Relaxed structures: Pm-3m PrCd(110) on Fm-3m Cu(111)

4 cells of PrCd(110) on 15 of Cu(111), with [1-11] along [2-31]; the film is strained by +0.4% and −1.7% in the plane and +0.7% along its normal. The learned potential PET-MAD placed the film on the substrate, for up to three pairs of terminations. DFT then relaxed up to 6 Å on each side of the interface, with the rest of the substrate held and the rest of the film rigid, and the same atoms of each slab alone.

The interface (20 Cd, 90 Cu and 20 Pr atoms), relaxed in r2SCAN+rVV10:
130
Lattice="-1.262 6.5574 0 -12.6197 0 0 0 0 38.4" pbc="T T F"
Cu -11.357 0.724 7.247
Cu -8.833 0.724 7.247
Cu -6.309 0.724 7.247
Cu -3.785 0.724 7.247
Cu -1.261 0.724 7.247
Cu -12.619 2.909 7.247
Cu -10.095 2.909 7.247
Cu -7.571 2.909 7.247
Cu -5.047 2.909 7.247
Cu -2.523 2.909 7.247
Cu -11.357 5.095 7.247
Cu -8.833 5.095 7.247
Cu -6.309 5.095 7.247
Cu -3.785 5.095 7.247
Cu -1.261 5.095 7.247
Cu -12.62 1.452 9.274
Cu -10.096 1.452 9.274
Cu -7.572 1.452 9.274
Cu -5.048 1.452 9.274
Cu -2.524 1.452 9.274
Cu -11.358 3.638 9.274
Cu -8.834 3.638 9.274
Cu -6.31 3.638 9.274
Cu -3.786 3.638 9.274
Cu -1.262 3.638 9.274
Cu -12.62 5.824 9.274
Cu -10.096 5.824 9.274
Cu -7.572 5.824 9.274
Cu -5.048 5.824 9.274
Cu -2.524 5.824 9.274
Cu -12.615 0.002 11.307
Cu -10.091 0.002 11.307
Cu -7.567 0.002 11.307
Cu -5.043 0.002 11.307
Cu -2.519 0.002 11.307
Cu -11.353 2.188 11.307
Cu -8.829 2.188 11.307
Cu -6.305 2.188 11.307
Cu -3.781 2.188 11.307
Cu -1.257 2.188 11.307
Cu -12.615 4.374 11.307
Cu -10.091 4.374 11.307
Cu -7.567 4.374 11.307
Cu -5.043 4.374 11.307
Cu -2.519 4.374 11.307
Cu -11.354 0.746 13.369
Cu -8.831 0.738 13.353
Cu -6.295 0.732 13.36
Cu -3.767 0.732 13.363
Cu -1.25 0.737 13.365
Cu -12.618 2.918 13.357
Cu -10.072 2.921 13.351
Cu -7.558 2.919 13.368
Cu -5.035 2.921 13.366
Cu -2.524 2.929 13.369
Cu -11.349 5.11 13.358
Cu -8.823 5.109 13.372
Cu -6.309 5.113 13.36
Cu -3.777 5.102 13.363
Cu -1.241 5.106 13.355
Cu -11.338 3.625 15.35
Cu -7.576 1.427 15.381
Cu -5.011 1.438 15.402
Cu -10.091 1.463 15.432
Cu -2.508 1.492 15.41
Cu -8.812 3.635 15.432
Cu -1.275 3.636 15.416
Cu -6.294 3.672 15.396
Cu -5.062 5.802 15.401
Cu -2.49 5.813 15.377
Cu -12.614 5.857 15.414
Cu -10.093 5.851 15.403
Cu -12.63 1.473 15.454
Cu -3.8 3.652 15.477
Cu -7.574 5.833 15.465
Cu -6.3 2.188 17.284
Cu -12.575 4.342 17.331
Cu -3.764 6.54 17.274
Cu -10.115 4.412 17.38
Cu -0.018 0.035 17.54
Cu -8.777 2.13 17.509
Cu -11.305 2.222 17.494
Cu -3.78 2.154 17.549
Cu -7.564 4.326 17.523
Cu -2.485 4.412 17.523
Cu -6.265 6.548 17.548
Cu -11.389 6.553 17.511
Cu -1.27 2.216 17.633
Cu -8.79 6.526 17.585
Cu -5.022 4.354 17.665
Cd -8.993 0.322 19.884
Cd -12.262 1.673 19.888
Cd -3.282 3.456 19.896
Cd -6.614 5.14 19.9
Pr -2.543 0.207 19.961
Pr -6.085 1.823 19.96
Pr -9.509 3.595 19.982
Pr -13.005 4.962 19.975
Pr -1.459 2.647 22.649
Pr -10.613 1.031 22.664
Cd -4.306 1.032 22.733
Pr -4.934 4.311 22.662
Cd -2.077 5.936 22.744
Pr -8.415 5.973 22.651
Cd -7.786 2.69 22.752
Cd -11.243 4.314 22.79
Cd -8.881 0.205 25.408
Pr -2.571 0.205 25.408
Cd -12.351 1.845 25.408
Pr -6.042 1.845 25.408
Pr -9.512 3.484 25.408
Cd -3.202 3.484 25.408
Pr -12.982 5.123 25.408
Cd -6.673 5.123 25.408
Pr -10.614 1.024 28.107
Pr -1.465 2.663 28.107
Pr -4.935 4.303 28.107
Pr -8.406 5.942 28.107
Cd -4.302 1.026 28.422
Cd -7.772 2.666 28.422
Cd -11.243 4.305 28.422
Cd -2.094 5.944 28.422
Cd -8.878 0.202 30.8
Cd -12.348 1.842 30.8
Cd -3.199 3.481 30.8
Cd -6.67 5.12 30.8
Pr -2.571 0.201 31.1
Pr -6.041 1.84 31.1
Pr -9.511 3.48 31.1
Pr -12.982 5.119 31.1

The strained slab of Pm-3m PrCd(110) alone (20 Cd and 20 Pr atoms), relaxed in r2SCAN+rVV10:
40
Lattice="-1.262 6.5574 0 -12.6197 0 0 0 0 25.6" pbc="T T F"
Pr -2.546 0.226 7.306
Pr -6.024 1.842 7.323
Pr -9.487 3.505 7.306
Pr -12.966 5.125 7.324
Cd -8.876 0.224 7.487
Cd -12.315 1.847 7.494
Cd -3.197 3.503 7.486
Cd -6.634 5.122 7.494
Cd -4.262 1.014 9.961
Cd -7.781 2.685 9.957
Cd -11.204 4.296 9.96
Cd -2.104 5.967 9.958
Pr -10.602 1.013 10.149
Pr -1.442 2.692 10.141
Pr -4.923 4.289 10.15
Pr -8.382 5.967 10.141
Cd -8.863 0.21 12.809
Pr -2.553 0.21 12.809
Cd -12.333 1.849 12.809
Pr -6.023 1.849 12.809
Pr -9.494 3.488 12.809
Cd -3.184 3.488 12.809
Pr -12.964 5.128 12.809
Cd -6.654 5.128 12.809
Pr -10.596 1.028 15.508
Pr -1.446 2.668 15.508
Pr -4.917 4.307 15.508
Pr -8.387 5.946 15.508
Cd -4.284 1.031 15.823
Cd -7.754 2.67 15.823
Cd -11.225 4.309 15.823
Cd -2.075 5.949 15.823
Cd -8.86 0.207 18.201
Cd -12.33 1.846 18.201
Cd -3.181 3.485 18.201
Cd -6.651 5.125 18.201
Pr -2.552 0.205 18.5
Pr -6.023 1.845 18.5
Pr -9.493 3.484 18.5
Pr -12.963 5.123 18.5
